Relaxed point defects in Cu2MgP2S6 (R3)

Each is one defect in a periodic cell, named by the atoms that it adds and removes. Nearby atoms may have rearranged, and its site needn't be the most stable one. Unless it was free, the lattice is the bulk crystal's, which may come from another functional.

One interstitial P atom (Cu10Mg5P11S30, charge +4, atomic moments summing to 0.8 μB), loosely relaxed in r2SCAN+rVV10:
56
Lattice="-6.104 -3.5242 6.609 -9.156 5.2862 0 -6.104 -7.0483 -6.609" pbc="T T T"
P -9.204 -5.3 -6.499
Mg -12.167 -3.622 -5.356
P -15.393 -1.765 -4.586
P -9.267 -5.377 -4.261
P -12.292 0.156 -4.24
Cu -9.208 -1.742 -4.027
S -13.309 -1.7 -3.689
S -10.093 -7.096 -3.621
S -7.202 -5.353 -3.595
S -13.297 -5.113 -3.589
S -10.175 -3.707 -3.574
S -4.226 -3.581 -3.567
S -16.29 -3.494 -3.579
S -7.036 -1.758 -3.592
S -10.425 0.04 -3.492
Cu -13.363 -1.649 -1.519
S -5.092 -1.916 -0.455
S -2.289 -0.024 -0.472
S -5.049 1.887 -0.457
S -11.154 -8.601 -0.436
S -14.184 -7.199 -0.382
S -17.521 -5.266 -0.375
S -11.389 -5.265 -0.418
S -8.159 -3.352 -0.398
S -17.226 -1.874 -0.355
S -11.224 -1.895 -0.433
S -8.366 0.014 -0.386
S -11.16 1.936 -0.38
S -8.051 3.368 -0.443
S -14.241 -3.385 -0.262
S -14.482 -0.007 -0.231
Cu -15.33 -5.328 -0.131
Cu -6.168 -0.013 -0.104
Cu -9.197 -5.279 -0.041
Cu -12.259 0.049 0.04
P -18.36 -3.484 0.144
P -9.2 1.787 0.145
P -6.222 -3.475 0.199
P -12.233 -3.564 0.265
Mg -3.229 -1.79 1.247
Mg -12.218 -6.947 1.286
Mg -9.18 -1.702 1.369
Mg -15.353 -1.746 1.484
P -6.174 -3.486 2.44
P -9.105 1.796 2.377
P -12.244 -3.515 2.485
Cu -9.193 -5.225 2.699
Cu -12.254 0.005 2.719
Cu -6.165 0.008 2.653
S -10.301 -3.347 3.04
S -13.363 1.909 3.003
S -7.022 -5.23 3.086
S -13.34 -1.899 3.066
S -7.255 -1.867 3.054
S -10.071 0.165 3.079
Cu -6.155 -3.516 6.42

P in place of one S atom (Cu10Mg5P11S29, charge +1, atomic moments summing to 1.3 μB), relaxed in r2SCAN+rVV10:
55
Lattice="-6.104 -3.5242 6.609 -9.156 5.2862 0 -6.104 -7.0483 -6.609" pbc="T T T"
P -9.169 -5.284 -6.356
Mg -12.2 -3.541 -5.246
P -12.215 -0.008 -4.169
P -9.156 -5.286 -4.123
Cu -15.252 -1.775 -3.875
Cu -9.146 -1.762 -3.898
S -4.155 -3.679 -3.579
S -13.062 -1.762 -3.577
S -6.958 -1.769 -3.567
S -10.258 0.124 -3.608
S -10.006 -7.047 -3.525
S -13.296 -5.168 -3.547
S -7.207 -5.167 -3.545
S -16.341 -3.676 -3.529
S -10.242 -3.663 -3.538
S -11.178 -8.688 -0.353
S -17.479 -5.292 -0.371
S -11.406 -5.294 -0.378
S -8.009 -3.314 -0.382
S -11.109 -1.915 -0.351
S -14.382 0.015 -0.353
S -14.185 -7.175 -0.318
P -8.143 -7.05 -0.313
S -14.184 -3.369 -0.35
S -4.968 -1.885 -0.334
S -8.307 0.002 -0.331
S -2.211 0.01 -0.334
S -11.116 1.909 -0.32
S -5.014 1.896 -0.333
S -8.061 3.371 -0.33
Cu -15.293 -5.272 -0.018
Cu -9.219 -5.147 -0.047
Cu -12.187 -0.014 0.024
Cu -6.109 -0.015 0.007
Cu -9.179 5.254 0.019
P -18.37 -3.554 0.206
P -12.229 -3.519 0.223
P -6.065 -3.504 0.232
P -9.163 1.754 0.255
Mg -12.232 -7.068 1.362
Mg -3.039 -1.759 1.392
Mg -15.136 -1.743 1.402
Mg -9.152 -1.744 1.373
P -12.192 -3.547 2.456
P -6.091 -3.522 2.467
P -9.14 1.749 2.49
Cu -9.124 -5.345 2.621
Cu -12.179 -0.007 2.742
Cu -6.087 -0.018 2.75
S -10.232 -3.443 3.003
S -16.106 -0.005 3.021
S -13.247 -1.921 3.092
S -7.191 -1.915 3.059
S -9.997 -0.006 3.078
S -13.305 1.874 3.062
